Relaxed point defects in KIn2Sc3Se6 (C2/m)

Each is one defect in a periodic cell, named by the atoms that it adds and removes. Nearby atoms may have rearranged, and its site needn't be the most stable one. Unless it was free, the lattice is the bulk crystal's, which may come from another functional.

Sc in place of one In atom (In7K4Sc13Se24, charge +2), relaxed in r2SCAN+rVV10:
48
Lattice="5.6554 -5.8796 -7.5745 5.6554 5.8796 -7.5745 7.926 -5.8796 7.5723" pbc="T T T"
Sc 10.254 -1.969 -11.339
Se 11.343 -3.984 -9.954
Se 11.368 0.066 -9.93
Se 7.969 2.043 -9.896
Se 7.815 -2.01 -9.49
In 9.185 -4.039 -7.587
In 12.444 -2.02 -7.603
K 9.227 0.132 -7.582
In 5.661 2.074 -7.568
In 15.717 -4.029 -7.529
Se 6.683 -0.102 -5.672
Se 6.758 -3.815 -5.64
Se 10.233 -1.988 -5.334
Se 6.825 3.911 -5.288
Se 16.912 -5.953 -5.232
Se 10.257 -5.926 -5.193
Se 13.551 -3.985 -5.205
Se 10.265 2.008 -5.22
Sc 7.898 -1.972 -3.958
Sc 4.521 -3.907 -3.917
Sc 4.518 -0.005 -3.94
Sc 7.964 -5.895 -3.824
Sc 11.272 -3.894 -3.758
Sc 14.659 -1.968 -3.828
Sc 11.275 -0.028 -3.765
Sc 7.965 1.985 -3.826
Sc 11.335 -7.855 -3.634
Sc 14.721 -5.881 -3.649
Se 5.659 -1.961 -2.455
Se 8.972 -3.868 -2.365
Se 2.327 -0.068 -2.351
Se 8.984 -0.045 -2.395
Se 9.006 -7.863 -2.254
Se 12.416 -1.973 -2.299
Se 12.483 -9.686 -1.942
Se 12.55 -5.981 -1.916
Sc 13.594 -7.842 -0.061
In 3.466 -1.931 -0.074
K 10.009 -5.752 0.003
In 6.797 -3.834 -0.004
In 10.113 -1.933 0.046
K 13.582 -0.172 -0.008
K 6.794 -0.067 -0.003
Se 11.407 -7.89 1.928
Se 7.871 -5.814 2.347
Se 11.268 -3.834 2.314
Se 7.926 -1.96 2.452
Sc 9.059 -3.914 3.905

Sc in place of one In atom (In7K4Sc13Se24, charge +1, atomic moments summing to 0.7 μB), relaxed in r2SCAN+rVV10:
48
Lattice="5.6554 -5.8796 -7.5745 5.6554 5.8796 -7.5745 7.926 -5.8796 7.5723" pbc="T T T"
Sc 10.214 -1.964 -11.325
Se 11.334 -3.975 -9.941
Se 11.357 0.057 -9.912
Se 7.967 2.033 -9.883
Se 7.869 -1.995 -9.58
In 9.147 -4.004 -7.585
In 12.442 -2.014 -7.606
K 9.207 0.105 -7.579
In 5.662 2.043 -7.571
In 15.745 -4.003 -7.534
Se 6.776 -3.845 -5.575
Se 6.719 -0.079 -5.6
Se 16.911 -5.935 -5.256
Se 10.233 -1.992 -5.318
Se 6.806 3.909 -5.297
Se 10.241 -5.917 -5.209
Se 13.563 -3.97 -5.224
Se 10.257 1.997 -5.227
Sc 4.53 -3.907 -3.917
Sc 7.903 -1.974 -3.933
Sc 4.522 -0.005 -3.931
Sc 7.939 -5.89 -3.832
Sc 14.685 -1.969 -3.84
Sc 11.294 -0.029 -3.761
Sc 7.945 1.977 -3.837
Sc 11.334 -7.849 -3.654
Sc 11.3 -3.915 -3.745
Sc 14.715 -5.888 -3.648
Se 8.983 -3.881 -2.356
Se 5.65 -1.962 -2.426
Se 8.998 -0.037 -2.38
Se 9.004 -7.864 -2.269
Se 12.431 -1.974 -2.285
Se 2.327 -0.06 -2.332
Se 12.471 -9.709 -2
Se 12.508 -5.944 -1.998
In 3.448 -1.942 -0.097
Sc 13.591 -7.839 -0.047
K 10.04 -5.783 -0.002
In 6.799 -3.85 0.002
K 6.793 -0.058 -0.002
K 13.581 -0.143 -0.005
In 10.129 -1.941 0.055
Se 11.364 -7.878 2.008
Se 7.882 -5.818 2.334
Se 11.271 -3.842 2.301
Se 7.935 -1.962 2.422
Sc 9.055 -3.909 3.904

In in place of one Se atom (In9K4Sc12Se23, charge +1, atomic moments summing to 1.1 μB), relaxed in r2SCAN+rVV10:
48
Lattice="5.6554 -5.8796 -7.5745 5.6554 5.8796 -7.5745 7.926 -5.8796 7.5723" pbc="T T T"
Sc 10.179 -1.972 -11.421
Se 11.305 -3.921 -9.879
Se 7.972 -1.986 -9.858
Se 11.331 0.008 -9.889
Se 7.93 2.007 -9.893
In 12.329 -1.915 -8.082
In 9.037 -3.878 -7.653
K 5.701 -5.858 -7.566
K 12.447 -5.862 -7.562
K 9 0.147 -7.646
In 5.673 2.007 -7.566
In 15.808 -3.95 -7.479
In 5.713 -1.984 -7.54
In 10.572 -2.114 -5.714
Se 16.96 -5.872 -5.326
Se 6.844 -3.886 -5.31
Se 13.558 -3.91 -5.267
Se 6.794 -0.028 -5.313
Se 10.214 1.994 -5.269
Se 6.822 3.911 -5.314
Se 10.204 -5.913 -5.234
Sc 11.354 -7.85 -3.752
Sc 7.949 -5.866 -3.812
Sc 14.736 -5.873 -3.777
Sc 4.52 -3.899 -3.83
Sc 14.697 -1.966 -3.802
Sc 4.496 -0.017 -3.849
Sc 7.929 1.949 -3.826
Sc 7.808 -1.961 -3.724
Sc 11.369 0.084 -3.7
Sc 11.393 -4.058 -3.615
Se 9.054 -3.871 -2.308
Se 5.626 -1.965 -2.285
Se 2.293 -0.006 -2.317
Se 9.072 -0.034 -2.337
Se 12.472 -9.771 -2.225
Se 8.982 -7.867 -2.224
Se 12.533 -5.951 -2.17
Se 12.454 -1.976 -2.228
In 10.165 -1.951 -0.074
K 10.14 -5.873 -0.003
In 3.389 -1.878 0.004
In 6.805 -3.914 0.188
Se 11.323 -7.869 2.214
Se 11.324 -3.91 2.224
Se 7.887 -5.887 2.277
Se 7.924 -1.968 2.296
Sc 9.068 -3.914 3.781

In in place of one Se atom (In9K4Sc12Se23, charge +3), relaxed in r2SCAN+rVV10:
48
Lattice="5.6554 -5.8796 -7.5745 5.6554 5.8796 -7.5745 7.926 -5.8796 7.5723" pbc="T T T"
K 11.3 -0.009 -15.119
Sc 10.156 -1.967 -11.466
Se 11.307 -3.927 -9.91
Se 7.951 -1.97 -9.851
Se 11.309 0.019 -9.911
Se 7.912 1.976 -9.841
In 12.407 -1.934 -8.427
In 9.053 -3.882 -7.777
K 12.455 -5.878 -7.573
K 9.045 0.017 -7.578
In 5.655 1.988 -7.559
In 15.791 -3.943 -7.535
In 5.669 -1.965 -7.438
In 11.419 -2.048 -5.8
Se 16.908 -5.859 -5.326
Se 6.82 -3.871 -5.323
Se 6.776 -0.042 -5.311
Se 10.241 1.953 -5.263
Se 6.809 3.907 -5.312
Se 10.222 -5.842 -5.24
Se 13.491 -3.879 -5.244
Sc 7.936 -5.832 -3.854
Sc 7.936 1.92 -3.862
Sc 11.358 -7.837 -3.799
Sc 4.46 -3.893 -3.841
Sc 4.467 -0.022 -3.849
Sc 14.719 -5.892 -3.744
Sc 7.727 -1.967 -3.686
Sc 14.689 -1.97 -3.719
Sc 11.372 0.169 -3.589
Sc 11.363 -4.111 -3.525
Se 9.004 -7.864 -2.271
Se 9.021 -3.862 -2.31
Se 5.572 -1.975 -2.27
Se 9.053 -0.051 -2.349
Se 12.467 -9.722 -2.179
Se 12.406 -1.976 -2.238
Se 2.292 0.037 -2.231
Se 12.507 -5.964 -2.148
K 10.092 -5.874 0.011
In 3.36 -1.951 0.038
In 10.156 -1.963 -0.008
In 6.799 -3.874 0.089
Se 11.264 -7.851 2.245
Se 11.281 -3.929 2.239
Se 7.824 -5.907 2.31
Se 7.921 -1.969 2.3
Sc 9.069 -3.879 3.816

In in place of one Se atom (In9K4Sc12Se23, charge -1, atomic moments summing to 1.1 μB), relaxed in r2SCAN+rVV10:
48
Lattice="5.6554 -5.8796 -7.5745 5.6554 5.8796 -7.5745 7.926 -5.8796 7.5723" pbc="T T T"
Sc 10.156 -1.974 -11.373
Se 11.271 -3.91 -9.851
Se 7.881 -1.946 -9.941
Se 7.881 1.946 -9.944
Se 11.251 0 -9.825
In 5.756 -1.981 -7.664
In 5.766 1.981 -7.66
In 12.391 -1.988 -7.565
K 8.994 0 -7.584
In 15.875 -3.899 -7.546
In 9.122 -3.819 -7.302
In 10.125 -5.879 -5.555
Se 16.972 -5.881 -5.362
Se 6.767 -3.899 -5.26
Se 13.564 -3.875 -5.343
Se 10.164 -1.908 -5.267
Se 6.764 -0.002 -5.282
Se 10.162 1.91 -5.269
Se 6.767 3.896 -5.257
Sc 14.692 -5.879 -3.866
Sc 11.313 -7.906 -3.773
Sc 4.502 -3.908 -3.798
Sc 11.311 -3.852 -3.772
Sc 7.889 -1.956 -3.753
Sc 14.731 -1.948 -3.821
Sc 4.499 -0.002 -3.793
Sc 11.338 0.002 -3.773
Sc 7.889 1.951 -3.753
Sc 7.831 -5.883 -3.708
Se 12.472 -9.804 -2.265
Se 9.03 -7.858 -2.258
Se 12.45 -5.879 -2.319
Se 9.028 -3.906 -2.261
Se 5.619 -1.971 -2.276
Se 12.474 -1.956 -2.265
Se 2.289 0.001 -2.306
Se 9.095 -0.001 -2.272
K 6.905 0.004 -0.098
K 10.207 -5.878 -0.027
In 6.744 -3.884 0.016
In 10.215 -1.982 0.016
K 0.117 -0.001 0.002
In 3.454 -2.055 0.274
Se 11.329 -7.851 2.232
Se 7.898 -5.879 2.228
Se 11.329 -3.91 2.231
Se 7.909 -2 2.232
Sc 9.072 -3.93 3.754

In in place of one Se atom (In9K4Sc12Se23, charge -3), loosely relaxed in r2SCAN+rVV10:
48
Lattice="5.6554 -5.8796 -7.5745 5.6554 5.8796 -7.5745 7.926 -5.8796 7.5723" pbc="T T T"
Sc 10.19 -1.977 -11.366
Se 11.308 -3.905 -9.881
Se 7.954 -2.007 -9.869
Se 7.895 1.994 -9.885
Se 11.33 -0.014 -9.831
In 5.746 -2.037 -7.662
K 5.703 -5.846 -7.598
K 12.407 -5.812 -7.588
In 15.692 -3.828 -7.619
K 8.972 0.144 -7.65
In 5.674 2.018 -7.586
In 12.429 -1.99 -7.256
In 9.007 -3.94 -7.2
In 10.177 -1.995 -5.552
Se 16.977 -5.899 -5.303
Se 13.637 -4.013 -5.257
Se 6.736 0.021 -5.326
Se 10.184 2.007 -5.325
Se 6.801 3.93 -5.301
Se 10.223 -5.966 -5.244
Se 6.74 -3.951 -5.221
Sc 11.302 -0.032 -3.851
Sc 11.355 -7.891 -3.758
Sc 7.935 -5.896 -3.751
Sc 14.732 -5.929 -3.767
Sc 4.524 -3.924 -3.764
Sc 11.352 -3.945 -3.798
Sc 7.947 -1.981 -3.831
Sc 14.724 -1.965 -3.828
Sc 4.543 0.012 -3.809
Sc 7.922 1.963 -3.814
Se 2.249 -0.018 -2.409
Se 12.473 -9.813 -2.281
Se 9.092 -7.864 -2.336
Se 9.052 -3.929 -2.253
Se 12.481 -1.981 -2.288
Se 9.059 0.026 -2.267
Se 12.507 -5.929 -2.188
Se 5.627 -1.948 -2.245
In 10.176 -1.926 -0.063
K 10.15 -5.931 -0.013
In 6.759 -3.994 -0.036
In 3.367 -1.661 -0.013
Se 11.354 -7.871 2.236
Se 11.344 -3.883 2.208
Se 7.942 -1.97 2.237
Se 7.941 -5.849 2.259
Sc 9.063 -3.926 3.739

In in place of one Se atom (In9K4Sc12Se23, charge +2, atomic moments summing to 0.6 μB), relaxed in r2SCAN+rVV10:
48
Lattice="5.6554 -5.8796 -7.5745 5.6554 5.8796 -7.5745 7.926 -5.8796 7.5723" pbc="T T T"
K 11.309 -0.005 -15.137
Sc 10.152 -1.971 -11.445
Se 11.307 -3.923 -9.894
Se 7.963 -1.962 -9.853
Se 11.312 0.018 -9.915
Se 7.912 1.988 -9.861
In 12.365 -1.92 -8.292
K 12.466 -5.861 -7.565
In 9.103 -3.904 -7.645
K 9.04 0.064 -7.604
In 5.655 1.989 -7.574
In 15.804 -3.941 -7.516
In 5.686 -1.967 -7.486
In 11.069 -2.074 -5.739
Se 10.19 -5.904 -5.264
Se 16.922 -5.86 -5.331
Se 6.831 -3.874 -5.332
Se 13.511 -3.853 -5.258
Se 6.79 -0.039 -5.312
Se 10.216 1.984 -5.276
Se 6.806 3.904 -5.322
Sc 7.932 1.934 -3.851
Sc 11.359 -7.85 -3.785
Sc 7.929 -5.854 -3.847
Sc 14.718 -5.877 -3.765
Sc 4.475 -3.891 -3.836
Sc 4.484 -0.019 -3.842
Sc 7.768 -1.968 -3.695
Sc 14.691 -1.946 -3.74
Sc 11.378 0.142 -3.664
Sc 11.363 -4.112 -3.593
Se 9.031 -3.877 -2.318
Se 5.602 -1.976 -2.273
Se 12.403 -1.982 -2.259
Se 9.066 -0.041 -2.35
Se 12.465 -9.731 -2.202
Se 8.97 -7.862 -2.241
Se 12.504 -5.962 -2.176
Se 2.315 0.041 -2.23
K 10.117 -5.869 0.008
In 10.16 -1.967 -0.039
In 3.372 -1.95 0.04
In 6.809 -3.919 0.151
Se 11.29 -7.85 2.242
Se 11.307 -3.922 2.236
Se 7.905 -5.881 2.319
Se 7.923 -1.965 2.295
Sc 9.066 -3.895 3.812

In in place of one Se atom (In9K4Sc12Se23, charge -2, atomic moments summing to 0.6 μB), relaxed in r2SCAN+rVV10:
48
Lattice="5.6554 -5.8796 -7.5745 5.6554 5.8796 -7.5745 7.926 -5.8796 7.5723" pbc="T T T"
Sc 10.159 -1.964 -11.375
Se 7.879 -1.922 -9.987
Se 7.879 1.92 -9.993
Se 11.272 -3.909 -9.86
Se 11.259 0.003 -9.828
In 5.827 -2.003 -7.681
In 5.845 2.008 -7.677
In 15.883 -3.882 -7.557
In 12.336 -2.002 -7.567
K 9.005 -0.002 -7.58
In 9.039 -3.826 -7.261
In 10.113 -5.883 -5.569
Se 16.986 -5.881 -5.391
Se 13.554 -3.873 -5.364
Se 6.777 -0.001 -5.277
Se 6.756 -3.898 -5.245
Se 10.182 -1.895 -5.23
Se 10.179 1.896 -5.231
Se 6.757 3.9 -5.237
Sc 14.687 -5.88 -3.905
Sc 11.292 -7.855 -3.772
Sc 4.503 -3.917 -3.803
Sc 11.291 -3.903 -3.776
Sc 14.729 -1.956 -3.83
Sc 4.493 -0.001 -3.797
Sc 7.867 -5.879 -3.744
Sc 7.897 -1.954 -3.746
Sc 11.358 0 -3.731
Sc 7.896 1.949 -3.744
Se 12.497 -9.792 -2.254
Se 12.507 -5.877 -2.281
Se 5.619 -1.972 -2.285
Se 12.496 -1.97 -2.253
Se 2.289 0 -2.316
Se 9.021 -7.866 -2.239
Se 9.021 -3.895 -2.243
Se 9.093 -0.002 -2.24
K 6.861 0 -0.097
K 10.217 -5.876 -0.033
In 6.691 -3.87 0.015
In 10.223 -1.997 0.006
K 0.139 -0.001 -0.002
In 3.365 -2.056 0.314
Se 11.329 -7.843 2.231
Se 7.894 -5.878 2.227
Se 11.331 -3.917 2.232
Se 7.897 -2.004 2.213
Sc 9.071 -3.922 3.744

In in place of one Sc atom (In9K4Sc11Se24, charge -2), loosely relaxed in r2SCAN+rVV10:
48
Lattice="5.6554 -5.8796 -7.5745 5.6554 5.8796 -7.5745 7.926 -5.8796 7.5723" pbc="T T T"
Sc 10.183 -1.987 -11.372
Se 11.33 -3.915 -9.913
Se 7.92 -1.987 -9.813
Se 11.462 -0.156 -9.768
Se 7.777 1.976 -9.766
In 12.506 -2.02 -7.745
K 19.206 -5.872 -7.558
K 12.519 -5.796 -7.567
K 9.089 0.01 -7.61
In 5.62 -1.977 -7.458
In 9.141 -3.91 -7.407
In 15.843 -3.869 -7.394
Se 16.832 -6.036 -5.406
Se 6.939 -3.907 -5.397
Se 6.773 0.001 -5.358
Se 10.225 -5.907 -5.322
Se 10.244 -1.943 -5.327
Se 10.193 1.964 -5.331
Se 6.792 3.893 -5.344
Se 13.6 -3.925 -5.239
Sc 11.314 -7.875 -3.793
Sc 7.963 -5.923 -3.834
Sc 14.685 -5.92 -3.755
In 4.526 -3.952 -3.798
Sc 11.314 -3.912 -3.796
Sc 7.966 -1.939 -3.835
Sc 14.678 -1.938 -3.753
Sc 4.526 0 -3.796
Sc 11.317 0.022 -3.796
Sc 7.956 1.955 -3.831
Se 12.45 -9.795 -2.267
Se 9.085 -7.878 -2.294
Se 12.419 -5.907 -2.272
Se 9.033 -3.926 -2.349
Se 12.394 -1.944 -2.263
Se 5.778 -1.844 -2.264
Se 9.102 0.024 -2.277
Se 2.284 0.003 -2.225
In 6.804 -3.869 -0.177
In 13.507 -3.908 -0.175
In 3.432 -1.975 -0.149
K 10.122 -5.799 -0.027
In 10.127 -2.015 0.141
Se 11.207 -7.722 2.247
Se 7.88 -5.855 2.264
Se 11.31 -3.918 2.311
Se 7.894 -1.996 2.288
Sc 9.036 -3.925 3.812

In in place of one Sc atom (In9K4Sc11Se24, charge -1, atomic moments summing to 0.7 μB), relaxed in r2SCAN+rVV10:
48
Lattice="5.6554 -5.8796 -7.5745 5.6554 5.8796 -7.5745 7.926 -5.8796 7.5723" pbc="T T T"
Sc 10.186 -1.989 -11.372
Se 11.323 -3.916 -9.883
Se 7.919 -1.987 -9.835
Se 11.397 -0.088 -9.811
Se 7.842 1.971 -9.808
In 12.471 -1.984 -7.683
K 19.227 -5.878 -7.573
K 12.485 -5.84 -7.57
K 9.071 0.003 -7.594
In 9.086 -3.917 -7.468
In 15.851 -3.894 -7.471
In 5.64 -1.97 -7.516
Se 16.897 -5.97 -5.358
Se 6.876 -3.911 -5.357
Se 10.201 -5.896 -5.314
Se 13.597 -3.915 -5.278
Se 10.224 -1.96 -5.316
Se 6.774 0.004 -5.339
Se 10.193 1.968 -5.318
Se 6.797 3.894 -5.328
Sc 11.318 -7.865 -3.793
Sc 7.952 -5.911 -3.817
Sc 14.689 -5.909 -3.772
In 4.528 -3.932 -3.797
Sc 11.319 -3.917 -3.794
Sc 7.953 -1.944 -3.817
Sc 14.685 -1.944 -3.772
Sc 4.53 0.007 -3.797
Sc 11.319 0.013 -3.795
Sc 7.943 1.96 -3.816
Se 12.448 -9.793 -2.275
Se 9.071 -7.869 -2.285
Se 12.44 -5.896 -2.272
Se 9.04 -3.915 -2.314
Se 12.414 -1.961 -2.268
Se 5.719 -1.9 -2.275
Se 2.285 0.006 -2.254
Se 9.09 0.014 -2.278
In 6.796 -3.892 -0.106
In 13.565 -3.913 -0.108
In 3.414 -1.964 -0.092
K 10.149 -5.839 -0.021
In 10.16 -1.978 0.077
Se 11.264 -7.779 2.26
Se 7.892 -5.869 2.261
Se 11.317 -3.916 2.283
Se 7.91 -1.988 2.275
Sc 9.041 -3.921 3.797

One K vacancy (In18K8Sc27Se54, charge -1), relaxed in r2SCAN+rVV10:
107
Lattice="2.26 11.7592 -7.5739 -4.5306 -11.7592 -7.5728 -12.446 5.8796 7.5756" pbc="T T T"
Se -4.525 0.001 -12.884
Sc -3.392 -1.952 -11.374
Sc -3.394 1.956 -11.374
Se -5.667 -1.972 -9.852
Se -5.669 1.973 -9.85
Se -2.249 0.001 -9.841
Se -9.073 3.902 -9.841
Se -2.273 3.906 -9.847
Se -5.65 5.88 -9.844
In -4.531 -7.973 -7.568
K -7.917 -5.902 -7.563
In -4.531 -3.941 -7.568
In -7.92 -1.956 -7.577
K -4.531 -0.002 -7.57
In -7.947 1.97 -7.581
In -1.132 1.965 -7.575
In -4.524 3.918 -7.572
In -11.449 3.99 -7.581
K -7.949 5.883 -7.575
K -1.118 5.895 -7.574
In -4.511 7.848 -7.567
In -1.004 9.868 -7.575
Se -6.788 -7.85 -5.28
Se -10.208 -5.878 -5.294
Se -3.417 -5.875 -5.294
Se -6.794 -3.906 -5.294
Se -10.181 -1.968 -5.3
Se -3.386 -1.974 -5.291
Se -13.604 0 -5.298
Se -6.813 -0.001 -5.293
Se -10.182 1.977 -5.298
Se -3.384 1.97 -5.292
Se -13.589 3.927 -5.311
Se -6.787 3.906 -5.298
Se 0.005 3.903 -5.295
Se -10.204 5.879 -5.291
Se -3.405 5.873 -5.297
Se -13.591 7.838 -5.309
Se -6.783 7.851 -5.294
Se 0.007 7.856 -5.291
Se -10.178 9.78 -5.304
Se -3.382 9.779 -5.298
Sc -9.065 -7.847 -3.781
Sc -12.469 -5.88 -3.766
Sc -5.654 -5.874 -3.78
Sc -9.068 -3.916 -3.782
Sc -2.261 -3.907 -3.767
Sc -12.459 -1.961 -3.784
Sc -5.657 -1.969 -3.783
Sc -9.066 0.008 -3.783
Sc -2.252 -0.004 -3.762
Sc -12.466 1.979 -3.801
Sc -5.655 1.967 -3.784
Sc -9.063 3.912 -3.785
Sc -2.251 3.9 -3.769
Sc -12.465 5.883 -3.806
Sc -5.65 5.872 -3.787
Sc 1.13 5.879 -3.785
Sc -9.061 7.848 -3.786
Sc -2.259 7.84 -3.785
Sc -12.457 9.787 -3.801
Sc -5.651 9.795 -3.788
Sc -9.064 11.755 -3.788
Sc -2.248 11.759 -3.804
Sc -5.653 13.726 -3.789
Se -11.335 -3.899 -2.272
Se -4.54 -3.9 -2.265
Se -14.724 -1.976 -2.278
Se -7.934 -1.972 -2.276
Se -1.127 -1.959 -2.26
Se -11.312 0.005 -2.273
Se -4.514 0 -2.277
Se -14.723 1.977 -2.274
Se -7.93 1.973 -2.271
Se -1.128 1.953 -2.258
Se -11.333 3.909 -2.277
Se -4.534 3.902 -2.272
Se -7.904 5.88 -2.277
Se -1.113 5.879 -2.271
Se -4.536 7.848 -2.269
Se -11.331 7.854 -2.277
Se -7.923 9.785 -2.275
Se -11.3 11.754 -2.275
Se -4.509 11.757 -2.277
Se -7.93 13.73 -2.289
In -13.713 -3.989 0.015
In -10.207 -1.97 -0.003
K -13.599 -0.015 0.004
K -6.768 -0.005 0.006
In -3.268 1.89 0.005
In -10.193 1.961 0.003
In -13.585 3.915 0.006
In -6.77 3.908 0.012
K -10.186 5.882 0.001
In -6.798 7.836 0.008
In -10.186 9.821 0
K -6.801 11.781 -0.007
In -10.186 13.853 0.005
Se -9.068 -0.001 2.275
Se -12.446 1.973 2.279
Se -5.645 1.977 2.272
Se -9.048 3.907 2.281
Se -12.468 5.879 2.271
Se -9.051 7.851 2.283
Sc -11.325 3.924 3.805
Sc -11.325 7.832 3.806
Se -10.192 5.878 5.314
